Relaxed crystal structures

Gd2SnS5 (Pbam), relaxed in r2SCAN:
{"group": "Pbam", "cell": {"a": 7.794, "b": 11.368, "c": 3.835}, "sites": [["Gd", "4g", 0.0311, 0.3269, 0], ["Sn", "2b", 0, 0, 0.5], ["S", "2d", 0, 0.5, 0.5], ["S", "4g", 0.1701, 0.0938, 0], ["S", "4h", 0.1737, 0.8059, 0.5]]}

GdCl (R-3m), relaxed in r2SCAN:
{"group": "R-3m", "cell": {"a": 3.793, "c": 28.413}, "sites": [["Gd", "6c", 0, 0, 0.118], ["Cl", "6c", 0, 0, 0.3904]]}

GdOsSi (P4/nmm), relaxed in r2SCAN:
{"group": "P4/nmm", "origin": 2, "cell": {"a": 4.185, "c": 6.774}, "sites": [["Gd", "2c", 0.25, 0.25, 0.6766], ["Os", "2a", 0.75, 0.25, 0], ["Si", "2c", 0.25, 0.25, 0.1815]]}

Gd2Os2Al (Cmmm), relaxed in PBE:
{"group": "Cmmm", "cell": {"a": 4.115, "b": 13.083, "c": 4.269}, "sites": [["Gd", "4j", 0, 0.3668, 0.5], ["Os", "4i", 0, 0.2015, 0], ["Al", "2a", 0, 0, 0]]}

GdOs2Si2B (P4/mmm), relaxed in PBE:
{"group": "P4/mmm", "cell": {"a": 4.151, "c": 5.302}, "sites": [["Gd", "1a", 0, 0, 0], ["Os", "2e", 0, 0.5, 0.5], ["Si", "2h", 0.5, 0.5, 0.2208], ["B", "1b", 0, 0, 0.5]]}

GdW2N4 (Pmm2), relaxed in r2SCAN:
{"group": "Pmm2", "cell": {"a": 5.827, "b": 5.933, "c": 5.036}, "sites": [["Gd", "1b", 0, 0.5, 0.313], ["Gd", "1d", 0.5, 0.5, 0.6964], ["W", "1a", 0, 0, 0.3438], ["W", "1c", 0.5, 0, 0.3329], ["W", "2e", 0.2463, 0, 0.8436], ["N", "2g", 0, 0.2059, 0.0108], ["N", "2h", 0.5, 0.206, 0.0046], ["N", "4i", 0.2502, 0.2127, 0.5062]]}

WN (Pm-3m), no spin, relaxed in r2SCAN:
{"group": "Pm-3m", "cell": {"a": 4.101}, "sites": [["W", "3c", 0, 0.5, 0.5], ["N", "3d", 0.5, 0, 0]]}

GdW3(CN)N4 (Cm), relaxed in r2SCAN:
{"group": "Cm", "cell": {"a": 5.198, "b": 9.025, "c": 5.726, "beta": 90.32}, "sites": [["Gd", "2a", 0, 0, 0.5], ["W", "2a", 0.6823, 0, -0.0017], ["W", "4b", 0.6413, 0.3128, -0.0032], ["C", "2a", 0.3157, 0, 0.1241], ["N", "2a", 0.3134, 0, 0.8472], ["N", "4b", 0.8266, 0.163, 0.2126], ["N", "4b", 0.8238, 0.1629, 0.7776]]}

GdTa3O2N4 (Amm2), relaxed in PBE:
{"group": "Amm2", "cell": {"a": 5.908, "b": 9.051, "c": 5.213}, "sites": [["Gd", "2b", 0.5, 0, 0], ["Ta", "2a", 0, 0, 0.6705], ["Ta", "4d", 0, 0.3247, 0.673], ["O", "4c", 0.205, 0, 0.3229], ["N", "8f", 0.2094, 0.159, 0.8457]]}

Na3Gd2Ir2O8 (P2), relaxed in r2SCAN:
{"group": "P2", "cell": {"a": 5.647, "b": 6.38, "c": 5.807, "beta": 106.62}, "sites": [["Ir", "1a", 0, 0.885, 0], ["Ir", "1c", 0.5, 0.1276, 0], ["Gd", "1a", 0, 0.3541, 0], ["Gd", "1c", 0.5, 0.641, 0], ["Na", "1b", 0, 0.7, 0.5], ["Na", "1d", 0.5, 0.8939, 0.5], ["Na", "1d", 0.5, 0.3459, 0.5], ["O", "2e", 0.2599, 0.9102, 0.8075], ["O", "2e", 0.7453, 0.1039, 0.7913], ["O", "2e", 0.2935, 0.3643, 0.796], ["O", "2e", 0.781, 0.6472, 0.7807]]}

GdW2N4 (Pc), relaxed in r2SCAN:
{"group": "Pc", "cell": {"a": 6.409, "b": 5.801, "c": 5.06, "beta": 111.48}, "sites": [["Gd", "2a", 0.49, 0.766, 0.83], ["W", "2a", 0.003, 0.8733, -0.0115], ["W", "2a", -0.0166, 0.3743, -0.0217], ["N", "2a", 0.2085, 0.8825, 0.4139], ["N", "2a", 0.1945, 0.3886, 0.4112], ["N", "2a", 0.7903, 0.8896, 0.2238], ["N", "2a", 0.7817, 0.3794, 0.2176]]}

K3Gd2Ir2O8 (P2), relaxed in r2SCAN:
{"group": "P2", "cell": {"a": 5.719, "b": 6.454, "c": 6.48, "beta": 106.27}, "sites": [["Ir", "1a", 0, 0.885, 0], ["Ir", "1c", 0.5, 0.1297, 0], ["Gd", "1a", 0, 0.3612, 0], ["Gd", "1c", 0.5, 0.644, 0], ["K", "1b", 0, 0.6735, 0.5], ["K", "1d", 0.5, 0.8992, 0.5], ["K", "1d", 0.5, 0.3574, 0.5], ["O", "2e", 0.2618, 0.9124, 0.8293], ["O", "2e", 0.7555, 0.1061, 0.8227], ["O", "2e", 0.2921, 0.3676, 0.8184], ["O", "2e", 0.7829, 0.6459, 0.8095]]}
